Relaxed point defects in ReTe2 (P-1)

Each is one defect in a periodic cell, named by the atoms that it adds and removes. Nearby atoms may have rearranged, and its site needn't be the most stable one. Unless it was free, the lattice is the bulk crystal's, which may come from another functional.

One interstitial C atom (CRe16Te32, charge +2), loosely relaxed in r2SCAN+rVV10:
49
Lattice="1.7901 -7.8819 -7.2725 -8.8253 -1.6173 -7.014 8.7444 4.664 -7.0189" pbc="T T T"
Te 0.956 -5.878 -16.364
Te -2.747 -5.577 -16.06
Te 0.729 0.617 -15.924
Te 6.25 -2.891 -15.728
Te -0.837 -2.779 -15.697
Te 2.562 -2.563 -15.491
Re -0.642 -5.231 -14.349
Re 2.385 -5.074 -14.29
Re -5.906 -7.605 -14.241
Re -2.932 -7.42 -14.232
Re 2.79 1.058 -14.2
Re -2.438 -1.361 -14.099
Re 4.694 -1.31 -14.135
Re 0.599 -1.192 -14.071
Te -2.59 -3.865 -12.891
Te 4.458 -3.838 -12.941
Te 0.859 2.426 -12.763
Te 7.827 -3.782 -12.666
Te 0.761 -3.65 -12.715
Te -0.827 -7.059 -12.521
Te 2.658 -0.763 -12.355
Te -4.449 -6.733 -12.188
Te -0.967 -0.537 -12.048
Te 6.065 -0.395 -11.99
Te -4.483 -4.333 -9.254
Te 2.677 -4.318 -9.267
Te 6.166 1.945 -9.119
Te -0.9 -4.089 -8.986
Te 2.536 2.232 -8.837
Te 0.922 -7.325 -8.641
Te -6.127 -1.161 -8.557
Te 0.936 -1.173 -8.617
Te -2.751 -0.787 -8.473
Te 4.298 -0.964 -8.435
Re -3.127 -3.147 -7.267
C -2.272 -4.813 -7.214
Re 1.098 -3.675 -7.25
Re 4.131 -3.467 -7.223
Re -0.92 -6.114 -7.068
Re -0.653 0.308 -7.061
Re 4.606 2.598 -7.088
Re 7.628 2.759 -7.069
Re 2.349 0.421 -6.998
Te -0.881 -2.215 -5.877
Te 2.514 -2.035 -5.647
Te -4.64 -1.938 -5.497
Te 1.047 -5.465 -5.339
Te 4.422 0.757 -5.265
Te 0.787 1.118 -4.986

One interstitial C atom (CRe16Te32), loosely relaxed in r2SCAN+rVV10:
49
Lattice="1.7901 -7.8819 -7.2725 -8.8253 -1.6173 -7.014 8.7444 4.664 -7.0189" pbc="T T T"
Te -2.75 -6.298 -16.925
Te 0.797 -5.883 -16.242
Te 0.756 0.602 -15.893
Te 6.216 -2.784 -15.742
Te -0.917 -2.833 -15.6
Te 2.494 -2.59 -15.488
C -2.712 -5.394 -14.945
Re -2.887 -7.413 -14.272
Re -5.886 -7.591 -14.204
Re -0.764 -5.232 -14.185
Re 2.363 -5.083 -14.241
Re 4.605 -1.343 -14.163
Re 2.841 1.022 -14.165
Re -4.592 -5.084 -14.085
Re -2.431 -1.332 -14.01
Re 0.555 -1.206 -14.038
Te 4.459 -3.828 -12.963
Te 7.832 -3.616 -12.793
Te 0.897 2.428 -12.739
Te -2.59 -3.779 -12.642
Te 0.769 -3.649 -12.642
Te -0.842 -7.134 -12.426
Te 2.659 -0.803 -12.333
Te -4.408 -6.865 -12.137
Te 6.057 -0.498 -12.107
Te -0.952 -0.432 -12.002
Te -4.357 -4.332 -9.18
Te 2.837 -4.239 -9.197
Te 6.168 1.901 -9.091
Te -0.903 -4.013 -8.937
Te 2.502 2.23 -8.794
Te 0.839 -7.212 -8.546
Te -6.132 -1.218 -8.514
Te 0.947 -1.164 -8.548
Te -2.717 -1.004 -8.359
Te 4.328 -0.986 -8.33
Re 1.165 -3.625 -7.199
Re -1.12 -5.842 -7.11
Re -2.885 -3.491 -7.137
Re 4.613 2.644 -7.096
Re 7.64 2.803 -7.076
Re -0.688 0.277 -6.978
Re 2.344 0.433 -6.925
Te -0.802 -2.254 -5.777
Te -4.469 -2.035 -5.564
Te 2.53 -2.031 -5.554
Te 0.967 -5.46 -5.369
Te 4.421 0.851 -5.22
Te 0.771 1.136 -4.919

One interstitial C atom (CRe16Te32, charge -2), loosely relaxed in r2SCAN+rVV10:
49
Lattice="1.7901 -7.8819 -7.2725 -8.8253 -1.6173 -7.014 8.7444 4.664 -7.0189" pbc="T T T"
Te 0.92 -6.032 -16.399
Te -2.766 -5.704 -16.107
Te 0.823 0.688 -15.902
Te -0.816 -2.783 -15.761
Te 6.284 -2.681 -15.691
Te 2.578 -2.546 -15.544
Re -0.64 -5.248 -14.41
Re 2.397 -5.12 -14.398
Re -5.927 -7.622 -14.174
Re -2.891 -7.456 -14.198
Re -2.441 -1.335 -14.195
Re 4.633 -1.321 -14.106
Re 0.572 -1.19 -14.131
Re 2.866 1.04 -14.121
Te -2.603 -3.842 -13.058
Te 4.462 -3.876 -12.985
Te 0.834 -3.643 -12.837
Te 7.839 -3.7 -12.725
Te 0.899 2.399 -12.721
Te -0.807 -7.018 -12.509
Te 9.744 -0.859 -12.257
Te 2.621 -0.818 -12.331
Te -4.421 -6.714 -12.178
Te -1.001 -0.543 -12.102
Te 6.003 -0.557 -11.936
Te -1.082 -4.112 -10.146
Te 2.505 -4.348 -9.188
Te 6.202 2.013 -9.175
Te -4.19 -4.255 -9.104
Te 2.577 2.232 -8.889
Te 0.837 -1.319 -8.577
Te 0.788 -7.181 -8.484
Te -6.111 -1.183 -8.497
Te 4.261 -0.981 -8.499
Te -2.721 -1.061 -8.315
C -0.985 -4.07 -8.004
Re 4.125 -3.485 -7.251
Re 1 -3.691 -7.096
Re 2.319 0.379 -7.062
Re 4.646 2.659 -7.14
Re 7.643 2.808 -7.098
Re -2.822 -3.515 -6.958
Re -0.657 0.25 -7.023
Re -1.105 -5.767 -6.909
Te -0.806 -2.188 -5.618
Te 2.544 -2.052 -5.634
Te -4.49 -2.006 -5.501
Te 4.422 0.782 -5.368
Te 0.823 1.161 -5.023

One interstitial C atom (CRe16Te32, charge -1, atomic moments summing to 0.7 μB), loosely relaxed in r2SCAN+rVV10:
49
Lattice="1.7901 -7.8819 -7.2725 -8.8253 -1.6173 -7.014 8.7444 4.664 -7.0189" pbc="T T T"
Te 0.915 -6.016 -16.391
Te -2.752 -5.684 -16.085
Te 0.798 0.68 -15.914
Te -0.816 -2.784 -15.748
Te 6.274 -2.698 -15.683
Te 2.575 -2.553 -15.539
Re -0.636 -5.249 -14.388
Re 2.395 -5.122 -14.382
Re -5.927 -7.623 -14.182
Re -2.891 -7.463 -14.205
Re -2.436 -1.34 -14.167
Re 2.86 1.039 -14.155
Re 4.625 -1.327 -14.1
Re 0.575 -1.184 -14.124
Te -2.588 -3.851 -13.022
Te 4.461 -3.88 -12.968
Te 0.847 -3.635 -12.83
Te 7.841 -3.695 -12.723
Te 0.897 2.404 -12.735
Te -0.812 -7.045 -12.51
Te 2.623 -0.796 -12.337
Te -4.426 -6.737 -12.178
Te -0.995 -0.533 -12.096
Te 6.004 -0.528 -11.953
Te -1.002 -4.047 -10.159
Te 2.551 -4.348 -9.199
Te 6.195 1.993 -9.161
Te -4.22 -4.296 -9.113
Te 2.574 2.235 -8.872
Te 0.847 -1.299 -8.584
Te 0.785 -7.182 -8.492
Te -6.113 -1.179 -8.511
Te 4.268 -0.981 -8.469
Te -2.723 -1.054 -8.331
C -0.999 -4.066 -8.017
Re 4.133 -3.487 -7.234
Re 0.99 -3.694 -7.132
Re 4.645 2.652 -7.126
Re 7.64 2.804 -7.095
Re -2.831 -3.515 -6.992
Re -0.661 0.251 -7.025
Re 2.318 0.38 -7.048
Re -1.113 -5.769 -6.922
Te -0.811 -2.192 -5.64
Te 2.528 -2.063 -5.639
Te -4.497 -2.019 -5.52
Te 0.993 -5.509 -5.259
Te 4.419 0.781 -5.346
Te 0.813 1.153 -5.014

One interstitial C atom (CRe16Te32, charge +1, atomic moments summing to 0.8 μB), loosely relaxed in r2SCAN+rVV10:
49
Lattice="1.7901 -7.8819 -7.2725 -8.8253 -1.6173 -7.014 8.7444 4.664 -7.0189" pbc="T T T"
Te 0.988 -5.817 -16.384
Te -2.75 -5.555 -16.075
Te 0.728 0.618 -15.949
Te -0.811 -2.767 -15.681
Te 6.252 -2.829 -15.662
Te 2.586 -2.562 -15.445
Re -0.635 -5.217 -14.363
Re -5.91 -7.609 -14.264
Re -2.914 -7.418 -14.277
Re 2.391 -5.072 -14.279
Re 2.819 1.058 -14.265
Re -2.437 -1.36 -14.098
Re 4.712 -1.319 -14.06
Re 0.613 -1.182 -14.072
Re 7.712 -1.34 -13.995
Te -2.586 -3.872 -12.891
Te 4.458 -3.871 -12.919
Te 0.902 2.427 -12.792
Te 7.876 -3.766 -12.689
Te 0.766 -3.641 -12.714
Te -0.827 -7.074 -12.56
Te 2.677 -0.696 -12.355
Te -4.437 -6.798 -12.22
Te -0.955 -0.538 -12.054
Te 6.145 -0.824 -11.715
Te -4.495 -4.48 -9.332
Te 2.665 -4.303 -9.27
Te 6.162 1.952 -9.114
Te -0.958 -4.152 -8.994
Te 2.56 2.253 -8.82
Te 0.849 -7.281 -8.577
Te -6.127 -1.152 -8.595
Te 0.939 -1.18 -8.631
Te -2.709 -0.685 -8.601
Te 4.292 -0.965 -8.418
Re -3.166 -3.095 -7.554
Re 1.081 -3.657 -7.266
Re 4.133 -3.473 -7.22
Re -0.657 0.329 -7.112
Re 4.622 2.608 -7.063
Re 7.646 2.754 -7.079
Re 2.341 0.422 -7.002
C -2.422 -4.625 -6.745
Te -0.959 -2.21 -5.987
Te -4.515 -2.009 -5.597
Te 2.496 -2.047 -5.648
Te 1.043 -5.439 -5.351
Te 4.421 0.749 -5.265
Te 0.763 1.095 -4.995
